Relaxed point defects in TiHf3B8O20 (P1)

Each is one defect in a periodic cell, named by the atoms that it adds and removes. Nearby atoms may have rearranged, and its site needn't be the most stable one. Unless it was free, the lattice is the bulk crystal's, which may come from another functional.

One O vacancy (B32Hf12O79Ti4, charge +2), loosely relaxed in r2SCAN:
127
Lattice="8.6868 6.8408 -0.0159 -8.7359 6.903 -0.0259 -0.0974 6.845 8.9087" pbc="T T T"
O 1.005 2.751 0.247
B 2.386 2.531 0.336
O 0.965 9.646 0.27
O 5.299 9.616 0.253
O -3.421 9.672 0.272
O 5.885 5.333 0.523
O -2.855 5.364 0.502
O 1.437 5.353 0.49
O 1.473 12.304 0.474
B 2.011 8.72 0.678
B 6.345 8.709 0.677
B -2.365 8.759 0.676
O -2.995 7.619 1.397
O 1.356 7.59 1.386
O 5.692 7.582 1.39
Hf -0.051 4.174 1.522
B -2.376 6.309 1.514
B 1.951 6.278 1.509
B 6.34 6.301 1.528
Hf -0.074 11.024 1.51
Hf 4.355 11.009 1.505
B 2.108 12.897 1.538
O -0.958 6.297 1.64
O 3.38 6.254 1.633
O -5.281 6.367 1.583
O -5.738 9.231 1.614
Hf -4.354 11.073 1.596
O -1.39 2.409 1.684
O 2.984 9.23 1.665
O -1.396 9.284 1.663
O -0.957 13.254 1.668
O 1.23 5.764 2.747
O -3.117 12.661 2.735
O 1.322 12.855 2.705
O -3.091 5.792 2.758
O -7.877 9.441 2.764
O 0.849 9.644 2.838
B -6.46 9.589 2.876
O 5.205 9.647 2.865
O -3.492 9.665 2.886
B 2.271 9.67 2.914
B 6.617 9.669 2.933
Ti -4.337 7.598 3
Ti -0.032 7.573 2.962
Ti 4.269 7.557 2.953
B -2.059 9.678 2.952
O 2.801 11.049 3.024
O -1.467 4.148 3.139
O -5.95 10.977 3.05
O -1.498 11.032 3.106
Ti -0.206 14.482 3.092
B 2.208 5.251 3.746
B -2.105 5.312 3.775
B -2.156 12.166 3.76
B 2.255 12.205 3.76
O -5.885 8.702 3.883
O -1.518 8.747 3.917
O 2.824 8.749 3.897
O 7.154 8.714 3.924
O -1.047 6.228 4.148
O 3.296 6.161 4.106
O 3.343 13.057 4.131
O -1.093 13.087 4.161
O 0.925 7.517 4.644
O -3.471 14.404 4.626
O -3.412 7.537 4.668
O 0.873 14.382 4.687
O -2.934 11.841 4.94
O -7.282 11.851 4.932
O 1.456 11.852 4.92
O 5.816 11.837 4.967
B -2.332 8.441 5.089
B 2.006 8.416 5.058
B -2.395 15.288 5.065
B 1.989 15.259 5.067
O 5.725 9.548 5.722
O 1.356 9.557 5.733
O 1.359 16.414 5.738
O -3.002 9.566 5.756
B -6.767 10.904 5.915
B -2.431 10.89 5.926
B 1.94 10.868 5.904
B 6.32 10.868 5.922
Hf -4.482 12.959 5.913
Hf -0.067 6.083 5.96
O -5.354 10.935 6.024
O -1.014 10.914 6.026
O 7.724 10.873 6.045
Hf -0.1 12.934 5.981
Hf 4.262 12.921 5.969
O -1.397 7.922 6.139
O 2.943 7.866 6.075
O 3.353 10.891 6.057
O 2.921 14.712 6.115
O -1.437 14.78 6.11
O -3.134 11.339 7.2
O 1.195 11.336 7.174
O 5.59 11.297 7.218
O -3.555 14.36 7.228
O 1.213 18.213 7.179
O 0.841 7.481 7.28
Hf -0.126 9.501 7.346
Hf 4.353 9.477 7.312
O 0.812 14.303 7.285
O 5.16 14.315 7.264
B -2.117 7.447 7.417
Hf -4.467 9.532 7.371
B -2.143 14.322 7.385
B 2.225 14.272 7.416
B -6.487 14.366 7.35
Hf -0.104 16.383 7.362
O 7.172 12.971 7.544
O -5.885 13.053 7.546
O 2.836 12.935 7.611
O -1.553 13.007 7.551
B 2.109 11.839 8.233
B 6.563 11.835 8.24
B -6.5 11.904 8.198
B -2.174 11.862 8.226
O -5.926 15.355 8.269
O -1.631 8.371 8.421
O 2.705 15.223 8.391
O -1.674 15.269 8.382
O -5.473 10.992 8.629
O -1.11 10.953 8.619
O -1.11 17.835 8.6
O 3.053 10.76 8.724

One Hf vacancy (B32Hf11O80Ti4, charge -4), loosely relaxed in r2SCAN:
127
Lattice="8.6868 6.8408 -0.0159 -8.7359 6.903 -0.0259 -0.0974 6.845 8.9087" pbc="T T T"
O 1.008 2.787 0.28
O -3.422 9.616 0.256
O 0.93 9.629 0.32
O 5.315 9.618 0.264
O 5.86 5.291 0.534
O -2.89 5.37 0.457
O 1.504 5.365 0.479
O 1.489 12.212 0.484
B -2.337 8.743 0.668
B 1.975 8.725 0.698
B 6.365 8.697 0.666
B -6.694 8.769 0.652
O -7.355 7.63 1.353
O -2.95 7.589 1.411
O 1.374 7.595 1.394
O 5.695 7.57 1.364
Hf -0.011 4.192 1.517
B -2.354 6.258 1.487
B 1.965 6.305 1.516
B 6.32 6.272 1.513
Hf -0.037 11.05 1.513
Hf 4.338 11.049 1.509
Hf -4.392 11.061 1.503
B 1.961 13.174 1.479
O -0.956 6.188 1.565
O 3.399 6.286 1.63
O -5.304 6.36 1.632
O -1.41 9.31 1.649
O -0.992 13.205 1.631
O -1.35 2.371 1.692
O -5.728 9.272 1.656
O 2.988 9.269 1.658
O -3.112 5.735 2.729
O 1.256 5.733 2.739
O -3.133 12.678 2.734
O 1.269 12.683 2.735
O -3.505 9.64 2.845
O 5.231 9.629 2.842
O -7.837 9.65 2.846
Ti 4.279 7.575 2.95
B 6.648 9.636 2.942
B -6.411 9.684 2.921
B -2.071 9.677 2.932
B 2.312 9.732 2.928
O 0.922 9.826 2.855
Ti -0.06 14.472 2.924
Ti -4.357 7.595 2.961
O -1.456 4.126 3.135
O -5.837 11.027 3.068
O -1.536 11.038 3.1
O 2.932 11.061 3.109
Ti -0.093 7.403 3.189
B -2.156 12.19 3.744
B 2.256 12.193 3.745
B -2.1 5.279 3.777
B 2.213 5.253 3.79
O -5.867 8.742 3.891
O -1.529 8.784 3.926
O 2.888 8.799 3.906
O -1.58 15.586 3.888
O 3.293 6.227 4.1
O -1.125 6.251 4.063
O -1.069 13.089 4.107
O 3.316 13.101 4.141
O 0.998 7.621 4.562
O -3.491 14.383 4.608
O 0.896 14.39 4.62
O -3.404 7.53 4.654
O -7.214 11.843 4.923
O 1.466 11.878 4.939
O 5.818 11.788 4.957
O -2.932 11.904 4.952
B 1.984 15.292 5.043
B -2.329 8.473 5.107
B 2.026 8.46 5.05
B -2.426 15.276 5.051
O 5.593 9.491 5.709
O -3.07 9.623 5.676
O 1.372 9.601 5.706
O 1.346 16.416 5.666
B 6.284 10.787 5.937
B -6.792 10.936 5.896
B -2.438 10.91 5.902
B 1.944 10.901 5.918
Hf -0.122 12.941 5.928
Hf -4.559 12.972 5.921
O -5.331 10.934 6.029
O -1.021 10.931 5.991
O 3.356 10.924 6.038
Hf 4.324 12.943 5.955
O -1.112 17.477 6.03
O 2.945 7.93 6.126
O -1.493 14.729 6.086
O 2.925 14.768 6.099
O -1.451 8.051 6.166
O -3.114 11.319 7.197
O 1.23 11.345 7.186
O 5.567 11.272 7.203
O 0.805 14.31 7.225
O 5.139 14.37 7.241
O 1.299 18.026 7.228
Hf -0.109 9.429 7.342
O -3.576 14.309 7.255
Hf -0.088 16.438 7.326
B -2.075 7.428 7.37
B 2.167 7.473 7.414
O 0.828 7.674 7.376
Hf -4.455 9.545 7.364
Hf 4.241 9.49 7.372
B -2.159 14.306 7.377
B 2.216 14.312 7.371
O -5.989 13.028 7.495
O -1.541 12.993 7.545
O 2.835 13.003 7.549
O 7.095 12.99 7.573
B -2.16 11.846 8.219
B -6.538 11.855 8.2
B 2.194 11.861 8.218
B 6.582 11.871 8.203
O -1.63 8.368 8.434
O -5.946 15.249 8.413
O -1.667 15.239 8.375
O 2.674 15.264 8.371
O -1.114 10.95 8.627
O -5.408 11.02 8.625
O 3.251 10.95 8.619
O -1.11 17.848 8.588

One Hf vacancy (B32Hf11O80Ti4, charge -3, atomic moments summing to 0.9 μB), loosely relaxed in r2SCAN:
127
Lattice="8.6868 6.8408 -0.0159 -8.7359 6.903 -0.0259 -0.0974 6.845 8.9087" pbc="T T T"
O -3.424 9.617 0.248
O 0.999 2.784 0.272
O 0.931 9.624 0.32
O 5.325 9.613 0.257
O 5.864 5.302 0.525
O -2.887 5.368 0.457
O 1.504 5.361 0.483
O 1.486 12.209 0.482
B -2.338 8.743 0.667
B 1.978 8.72 0.703
B 6.366 8.695 0.677
B -6.707 8.766 0.655
O -7.364 7.628 1.35
O -2.95 7.591 1.406
O 1.374 7.592 1.399
O 5.699 7.571 1.371
Hf -0.012 4.196 1.524
B -2.355 6.259 1.487
B 1.967 6.301 1.519
B 6.324 6.273 1.519
Hf -0.03 11.049 1.526
Hf 4.338 11.045 1.512
Hf -4.397 11.064 1.5
B 1.956 13.172 1.476
O -0.954 6.187 1.566
O 3.401 6.284 1.632
O -5.308 6.362 1.627
O -5.732 9.267 1.649
O -1.413 9.318 1.644
O -0.989 13.203 1.631
O -1.348 2.375 1.693
O 2.99 9.263 1.663
O -3.114 5.738 2.727
O 1.256 5.735 2.744
O -3.132 12.674 2.733
O 1.262 12.677 2.731
O -3.505 9.646 2.841
O 5.232 9.631 2.843
O -7.84 9.652 2.842
Ti -4.368 7.6 2.947
Ti 4.279 7.575 2.95
B 6.648 9.64 2.944
B -6.415 9.684 2.919
B -2.072 9.68 2.928
B 2.312 9.727 2.931
O 0.92 9.811 2.859
Ti -0.062 14.474 2.927
O -1.458 4.131 3.137
O -5.839 11.026 3.065
O -1.529 11.038 3.105
O 2.927 11.059 3.105
Ti -0.083 7.404 3.183
B -2.154 12.187 3.742
B 2.25 12.19 3.739
B -2.104 5.285 3.774
B 2.216 5.252 3.792
O -5.87 8.743 3.888
O -1.531 8.782 3.922
O 2.887 8.798 3.915
O -1.575 15.594 3.892
O 3.297 6.226 4.102
O -1.128 6.261 4.063
O -1.075 13.093 4.11
O 3.308 13.103 4.131
O 0.993 7.619 4.576
O -3.488 14.39 4.613
O 0.898 14.386 4.619
O -3.409 7.532 4.65
O -7.21 11.844 4.927
O -2.931 11.894 4.949
O 1.465 11.873 4.938
O 5.816 11.8 4.958
B 1.983 15.292 5.039
B -2.341 8.463 5.082
B 2.024 8.458 5.053
B -2.418 15.281 5.051
O 5.608 9.503 5.72
O -3.056 9.611 5.686
O 1.373 9.596 5.725
O 1.34 16.413 5.664
B 6.284 10.809 5.934
B -6.793 10.931 5.895
B -2.436 10.91 5.904
B 1.945 10.903 5.917
Hf 4.301 12.944 5.943
Hf -4.551 12.968 5.916
Hf -0.118 12.952 5.923
O -5.329 10.926 6.027
O -1.018 10.93 5.995
O 3.358 10.925 6.035
O -1.104 17.506 6.033
O 2.938 7.921 6.128
O -1.485 14.744 6.09
O 2.927 14.769 6.099
O -1.452 8.06 6.175
O -3.117 11.32 7.192
O 1.227 11.35 7.185
O 5.581 11.297 7.201
O 0.805 14.316 7.227
O 5.158 14.344 7.244
O 1.299 18.015 7.228
Hf -0.105 9.48 7.345
O -3.577 14.315 7.252
Hf -0.08 16.422 7.333
B -2.077 7.44 7.381
O 0.817 7.659 7.392
Hf -4.469 9.545 7.369
Hf 4.239 9.491 7.373
B -2.16 14.31 7.378
B 2.217 14.312 7.374
B -6.56 14.355 7.373
O -5.992 13.017 7.489
O -1.545 12.994 7.536
O 2.83 13.002 7.548
O 7.133 12.988 7.569
B -6.54 11.846 8.202
B -2.164 11.848 8.214
B 2.192 11.861 8.221
B 6.579 11.856 8.214
O -1.615 8.349 8.442
O -5.974 15.244 8.401
O -1.664 15.24 8.377
O 2.677 15.261 8.374
O -1.115 10.946 8.617
O 3.249 10.946 8.613
O -5.407 11.016 8.625
O -1.108 17.849 8.587

One Ti vacancy (B32Hf12O80Ti3, charge -4), loosely relaxed in r2SCAN:
127
Lattice="8.6868 6.8408 -0.0159 -8.7359 6.903 -0.0259 -0.0974 6.845 8.9087" pbc="T T T"
O 0.947 9.644 0.242
O -3.394 9.656 0.245
O 0.981 2.772 0.259
O 5.281 9.573 0.257
O 5.757 5.346 0.439
O -2.818 5.342 0.505
O 1.504 5.374 0.49
O 1.495 12.2 0.457
B -6.722 8.725 0.659
B -2.352 8.729 0.671
B 6.394 8.723 0.704
B 1.988 8.754 0.678
O -7.296 7.605 1.224
O -3.025 7.602 1.335
O 1.353 7.612 1.383
O 5.81 7.556 1.425
B 6.379 6.199 1.489
B -2.385 6.323 1.513
B 1.99 6.31 1.513
Hf 4.32 11.019 1.522
Hf -4.384 11.075 1.508
Hf -0.055 11.146 1.532
O -1.014 12.893 1.475
B 1.904 13.199 1.502
Hf -0.035 4.161 1.558
O 3.412 6.327 1.629
O -5.722 9.297 1.646
O -1.421 2.526 1.652
O -5.297 6.317 1.658
O -0.962 6.36 1.661
O -1.383 9.237 1.67
O 2.948 9.284 1.655
O -3.137 12.62 2.718
O 1.283 12.558 2.69
O 0.979 3.084 2.829
O -3.102 5.822 2.753
O 1.309 5.811 2.759
O -3.503 9.625 2.839
O 5.189 9.59 2.843
Ti -4.486 7.594 2.942
O 0.869 9.627 2.888
B -2.084 9.651 2.933
B 2.296 9.654 2.947
B -6.411 9.756 2.914
Ti -0.03 7.618 2.951
Ti 4.421 7.554 2.96
B 6.656 9.631 2.967
O -1.512 4.192 3.121
O -1.531 10.971 3.129
O 2.92 10.973 3.142
O -5.732 11.073 3.137
B 2.198 12.134 3.704
B -2.122 5.316 3.762
B 2.293 5.304 3.759
B -2.165 12.123 3.786
O -1.552 8.707 3.915
O 2.838 8.701 3.902
O -5.924 8.757 3.883
O 7.143 8.835 3.992
O 3.266 13.075 4.129
O -1.05 6.224 4.156
O 3.334 6.227 4.157
O -1.197 12.986 4.245
O -3.454 7.516 4.668
O 0.921 7.521 4.66
O -3.438 14.401 4.652
O 1.028 14.295 4.836
O -3.029 11.745 4.928
O 1.434 11.764 4.897
O 5.772 11.829 4.938
O -7.241 11.892 4.936
B -2.349 15.353 5.041
B -2.375 8.396 5.082
B 2.021 8.399 5.064
B 1.951 15.264 5.069
O 1.313 16.448 5.717
O -3.031 9.522 5.769
O 1.381 9.532 5.758
O 5.672 9.555 5.794
Hf -0.075 13.025 5.794
B -2.441 10.849 5.918
B -6.778 10.906 5.912
B 1.935 10.87 5.905
B 6.27 10.873 5.92
Hf -4.441 12.958 5.934
Hf 4.233 12.959 5.936
Hf -0.079 6.072 5.954
O -1.038 10.834 6.007
O -5.368 10.924 6.039
O 3.352 10.909 6.028
O 7.686 10.905 6.025
O -1.416 7.891 6.131
O 2.958 7.874 6.107
O -1.43 14.848 6.133
O 2.979 14.856 6.167
O -3.135 11.327 7.199
O 1.236 11.315 7.183
O 5.56 11.343 7.18
O -3.555 14.354 7.249
O 1.2 18.214 7.165
O 0.842 7.448 7.255
O 5.169 14.295 7.283
O 0.797 14.415 7.348
B -2.107 7.442 7.425
Hf -4.47 9.516 7.379
Hf -0.1 9.535 7.374
Hf 4.254 9.519 7.379
B -6.482 14.344 7.367
B -2.134 14.324 7.369
B 2.197 14.351 7.414
Hf -0.139 16.38 7.36
O -5.881 13.029 7.546
O -1.554 13.008 7.496
O 2.775 13.009 7.503
O 7.176 12.967 7.554
B 6.523 11.825 8.227
B -6.517 11.884 8.227
B -2.137 11.865 8.198
B 2.176 11.858 8.216
O -5.994 15.317 8.32
O -1.615 8.379 8.412
O -1.656 15.227 8.402
O 2.728 15.225 8.437
O -5.445 10.977 8.605
O -1.082 10.969 8.557
O 3.253 10.974 8.611
O -1.178 17.801 8.579

One Ti vacancy (B32Hf12O80Ti3, charge -3, atomic moments summing to 0.9 μB), loosely relaxed in r2SCAN:
127
Lattice="8.6868 6.8408 -0.0159 -8.7359 6.903 -0.0259 -0.0974 6.845 8.9087" pbc="T T T"
O 0.941 9.638 0.241
O -3.391 9.657 0.249
O 0.984 2.772 0.256
O 5.278 9.574 0.257
O 5.778 5.353 0.448
O -2.82 5.34 0.505
O 1.501 5.377 0.485
O 1.488 12.201 0.467
B -6.715 8.734 0.652
B -2.35 8.729 0.668
B 1.988 8.746 0.676
B 6.393 8.727 0.705
O -7.301 7.609 1.226
O -3.023 7.6 1.333
O 1.351 7.609 1.381
O 5.806 7.563 1.433
B 6.363 6.215 1.504
B -2.384 6.319 1.511
B 1.991 6.307 1.51
Hf 4.324 11.019 1.52
Hf -4.39 11.075 1.506
Hf -0.049 11.106 1.532
O -1.01 12.911 1.489
B 1.915 13.2 1.497
Hf -0.038 4.165 1.555
O 3.413 6.324 1.628
O -5.726 9.297 1.645
O -1.424 2.531 1.652
O -5.3 6.32 1.656
O -0.962 6.354 1.66
O -1.381 9.232 1.669
O 2.948 9.279 1.653
O -3.137 12.622 2.717
O 1.286 12.578 2.7
O 0.972 3.079 2.829
O -3.105 5.824 2.754
O 1.307 5.806 2.757
O -3.507 9.61 2.841
O 5.186 9.597 2.846
Ti -4.459 7.589 2.936
B -2.086 9.642 2.933
O 0.866 9.636 2.878
B 2.293 9.655 2.942
B -6.417 9.754 2.909
Ti -0.033 7.603 2.952
Ti 4.403 7.567 2.968
B 6.655 9.635 2.969
O -1.512 4.194 3.121
O -1.537 10.969 3.117
O 2.907 10.981 3.132
O -5.736 11.068 3.139
B 2.209 12.139 3.72
B -2.12 5.316 3.764
B 2.289 5.303 3.759
B -2.173 12.118 3.773
O -5.94 8.746 3.875
O -1.546 8.708 3.915
O 2.833 8.709 3.903
O 7.144 8.835 3.991
O 3.268 13.075 4.138
O -1.05 6.226 4.156
O 3.331 6.228 4.154
O -1.196 12.987 4.233
O -3.443 14.404 4.649
O -3.449 7.518 4.667
O 0.921 7.52 4.659
O -3.022 11.754 4.924
O 1.431 11.77 4.902
O 5.778 11.829 4.941
O -7.241 11.893 4.938
O 1.024 14.296 4.869
B -2.351 15.352 5.039
B -2.368 8.398 5.083
B 2.016 8.402 5.066
B 1.977 15.282 5.073
O 1.317 16.447 5.714
O -3.022 9.527 5.767
O 1.375 9.535 5.757
O 5.678 9.554 5.8
Hf -0.116 12.961 5.824
B -6.776 10.911 5.912
B -2.443 10.854 5.917
B 1.936 10.868 5.907
B 6.273 10.872 5.924
Hf 4.245 12.95 5.942
Hf -4.45 12.963 5.934
Hf -0.075 6.075 5.956
O -5.366 10.926 6.038
O -1.035 10.857 6.002
O 3.353 10.907 6.027
O 7.689 10.904 6.03
O -1.413 7.894 6.134
O 2.955 7.875 6.107
O -1.429 14.832 6.126
O 2.984 14.853 6.156
O -3.135 11.328 7.198
O 1.234 11.318 7.182
O 5.567 11.345 7.187
O -3.554 14.352 7.25
O 1.2 18.209 7.168
O 0.841 7.451 7.259
O 5.171 14.298 7.283
O 0.803 14.402 7.292
Hf -0.146 16.392 7.35
B -2.106 7.445 7.427
Hf -4.467 9.521 7.38
Hf -0.096 9.528 7.381
Hf 4.254 9.52 7.381
B -6.484 14.345 7.369
B -2.135 14.325 7.367
B 2.21 14.343 7.398
O -5.887 13.028 7.549
O -1.553 13.005 7.5
O 2.781 13.006 7.501
O 7.182 12.971 7.557
B 6.532 11.832 8.228
B -6.518 11.883 8.228
B -2.142 11.859 8.201
B 2.177 11.859 8.217
O -5.991 15.316 8.323
O -1.615 8.379 8.417
O -1.652 15.231 8.395
O 2.716 15.225 8.425
O -5.45 10.976 8.61
O -1.085 10.964 8.554
O 3.256 10.977 8.614
O -1.168 17.809 8.588

One B vacancy (B31Hf12O80Ti4, charge -3), loosely relaxed in r2SCAN:
127
Lattice="8.6868 6.8408 -0.0159 -8.7359 6.903 -0.0259 -0.0974 6.845 8.9087" pbc="T T T"
O -3.343 9.641 0.206
O 0.944 9.666 0.237
O 1.064 2.765 0.338
O 5.267 9.606 0.251
O -2.824 5.35 0.494
O 5.832 5.32 0.509
O 1.521 5.373 0.506
O 1.471 12.203 0.46
B -6.581 8.726 0.714
B -2.34 8.71 0.659
B 6.329 8.721 0.674
B 1.984 8.761 0.67
O -7.301 7.6 1.325
O -2.986 7.604 1.326
O 1.309 7.636 1.35
O 5.714 7.571 1.38
B -2.391 6.325 1.528
B 1.949 6.348 1.51
B 6.339 6.252 1.515
Hf -0.067 11.102 1.519
Hf 4.319 11.083 1.527
B 1.969 13.139 1.478
Hf 0.087 4.094 1.619
O -5.31 6.285 1.624
O 3.369 6.431 1.649
O -5.493 9.095 1.553
Hf -4.505 10.965 1.596
O -0.983 13.149 1.599
O -1.439 2.443 1.652
O -0.956 6.34 1.665
O -1.367 9.257 1.666
O 2.946 9.289 1.65
O -3.075 5.746 2.732
O 1.25 12.641 2.727
O 1.233 5.85 2.751
O -8.093 9.457 2.846
O 0.854 9.687 2.847
O -3.118 12.678 2.752
Ti -0.08 7.581 2.933
Ti 4.313 7.555 2.943
O -3.472 9.666 2.877
B -2.058 9.672 2.937
B 2.272 9.681 2.925
O 5.19 9.661 2.855
B 6.615 9.653 2.934
Ti 0.048 14.61 2.942
Ti -4.63 7.837 2.955
O -5.899 11.147 2.958
O -1.504 11.021 3.109
O 2.866 11.005 3.121
O -1.446 4.133 3.158
B -2.119 5.291 3.74
B 2.27 5.284 3.704
B 2.217 12.156 3.747
B -2.135 12.182 3.765
O -1.524 8.736 3.915
O 2.802 8.721 3.889
O 7.117 8.697 3.904
O -5.811 8.699 3.982
O -1.06 6.218 4.144
O 3.314 6.227 4.146
O 3.261 13.063 4.143
O -1.086 13.066 4.171
O -3.426 7.531 4.667
O 0.902 7.526 4.661
O -3.476 14.402 4.667
O 0.931 14.386 4.672
O 1.428 11.814 4.945
O 5.795 11.814 4.939
O -7.261 11.876 4.912
O -2.922 11.834 4.964
B -2.393 15.296 5.049
B -2.369 8.407 5.073
B 1.992 8.404 5.058
B 2.014 15.295 5.053
O -3.001 9.563 5.749
O 1.342 16.435 5.722
O 1.365 9.547 5.761
O 5.707 9.541 5.766
Hf -0.081 6.085 5.938
B -6.768 10.913 5.879
B -2.409 10.871 5.94
B 1.948 10.869 5.927
B 6.286 10.865 5.925
Hf -0.1 12.949 5.909
Hf -4.46 12.973 5.918
Hf 4.263 12.967 5.899
O -5.353 10.94 6.014
O -0.992 10.884 6.049
O 3.357 10.899 6.028
O 7.704 10.885 6.031
O -1.407 7.909 6.132
O 2.936 7.868 6.091
O -1.429 14.793 6.102
O 2.937 14.788 6.159
O -3.095 11.307 7.22
O 1.244 11.314 7.211
O 5.58 11.327 7.193
O 1.202 18.208 7.153
O 0.822 7.454 7.269
B -6.498 14.338 7.346
O -3.538 14.338 7.255
O 0.805 14.343 7.261
O 5.162 14.33 7.274
Hf -0.122 16.393 7.347
B -2.112 7.459 7.407
Hf -4.463 9.529 7.369
Hf -0.062 9.525 7.422
Hf 4.272 9.509 7.399
B -2.123 14.313 7.379
B 2.216 14.31 7.401
O -5.902 13.023 7.526
O -1.528 12.99 7.524
O 2.816 12.991 7.539
O 7.163 12.979 7.548
B -2.121 11.846 8.248
B 6.526 11.837 8.247
B -6.522 11.876 8.208
B 2.21 11.852 8.242
O -6.011 15.284 8.298
O -1.628 8.394 8.408
O -1.609 15.228 8.377
O 2.693 15.239 8.406
O 3.256 10.941 8.627
O -5.456 10.985 8.595
O -1.134 17.837 8.586
O -1.039 10.965 8.652

One B vacancy (B31Hf12O80Ti4, charge -2, atomic moments summing to 0.9 μB), loosely relaxed in r2SCAN:
127
Lattice="8.6868 6.8408 -0.0159 -8.7359 6.903 -0.0259 -0.0974 6.845 8.9087" pbc="T T T"
O 5.266 9.609 0.247
O 0.945 9.656 0.243
O 1.027 2.761 0.314
O -3.397 9.639 0.258
O 5.847 5.335 0.505
O -2.83 5.353 0.505
O 1.508 5.365 0.501
O 1.48 12.208 0.465
B -6.673 8.726 0.675
B -2.35 8.723 0.676
B 1.985 8.748 0.665
B 6.326 8.725 0.672
O -7.315 7.607 1.326
O -2.994 7.608 1.346
O 1.319 7.619 1.355
O 5.712 7.577 1.383
B -2.389 6.324 1.53
B 1.954 6.327 1.506
B 6.354 6.271 1.514
O -5.536 9.141 1.54
Hf -0.059 11.097 1.52
Hf 4.312 11.063 1.52
B 1.969 13.145 1.489
Hf 0.046 4.109 1.604
O -5.304 6.297 1.64
O 3.379 6.396 1.637
Hf -4.446 11.066 1.606
O -0.975 13.167 1.603
O -1.446 2.451 1.652
O -0.959 6.335 1.666
O -1.374 9.266 1.666
O 2.95 9.268 1.651
O 1.24 5.82 2.746
O 1.259 12.648 2.731
O -3.115 12.676 2.744
O -3.09 5.782 2.753
O -8.085 9.483 2.827
O 0.851 9.665 2.849
Ti -0.067 7.586 2.94
Ti 4.31 7.566 2.945
O -3.472 9.676 2.878
B -2.062 9.682 2.94
B 2.27 9.667 2.926
O 5.179 9.653 2.858
B 6.605 9.658 2.934
Ti 0.034 14.631 2.94
Ti -4.515 7.697 3.013
O -5.847 11.128 2.981
O -1.473 4.146 3.148
O -1.495 11.028 3.11
O 2.856 10.995 3.109
B 2.269 5.272 3.704
B 2.218 12.146 3.747
B -2.122 5.301 3.756
B -2.13 12.185 3.765
O -5.783 8.634 3.897
O -1.522 8.74 3.916
O 2.806 8.721 3.898
O 7.119 8.711 3.906
O 3.306 6.227 4.144
O -1.055 6.218 4.15
O 3.289 13.026 4.159
O -1.09 13.077 4.171
O 0.935 14.388 4.65
O -3.412 7.52 4.684
O 0.911 7.519 4.663
O -3.477 14.405 4.657
O 1.431 11.817 4.947
O -7.256 11.871 4.909
O -2.927 11.837 4.956
O 5.799 11.819 4.954
B -2.395 15.3 5.048
B 2.028 15.287 5.009
B -2.353 8.418 5.08
B 1.992 8.408 5.067
O 1.365 16.431 5.684
O 1.355 9.549 5.756
O 5.702 9.543 5.762
O -2.996 9.566 5.752
Hf -0.071 6.079 5.94
B -6.757 10.905 5.869
B -2.415 10.882 5.935
B 1.94 10.869 5.931
B 6.293 10.859 5.927
Hf 4.264 12.947 5.937
Hf -4.456 12.974 5.918
Hf -0.106 12.958 5.908
O -5.343 10.941 6.011
O -0.998 10.9 6.042
O 3.353 10.893 6.041
O 7.709 10.877 6.03
O -1.398 7.92 6.138
O 2.939 7.888 6.115
O -1.435 14.799 6.104
O 2.945 14.781 6.126
O -3.105 11.321 7.215
O 1.24 11.308 7.211
O 5.587 11.311 7.206
O 0.803 14.351 7.246
O 1.209 18.192 7.15
O 0.826 7.456 7.277
O -3.55 14.348 7.256
O 5.166 14.322 7.276
Hf -0.111 16.387 7.343
B -2.109 7.455 7.41
Hf -4.462 9.527 7.365
Hf -0.092 9.526 7.4
Hf 4.27 9.513 7.39
B -6.498 14.33 7.358
B -2.134 14.325 7.382
B 2.213 14.315 7.384
O -5.901 13.02 7.525
O -1.536 13.005 7.533
O 2.805 12.991 7.535
O 7.169 12.976 7.539
B 2.201 11.848 8.243
B 6.542 11.838 8.245
B -6.52 11.872 8.208
B -2.132 11.856 8.245
O -6.007 15.274 8.342
O -1.631 8.39 8.411
O 2.693 15.239 8.39
O -1.641 15.256 8.378
O 3.26 10.95 8.638
O -5.457 10.982 8.596
O -1.055 10.97 8.64
O -1.128 17.837 8.59
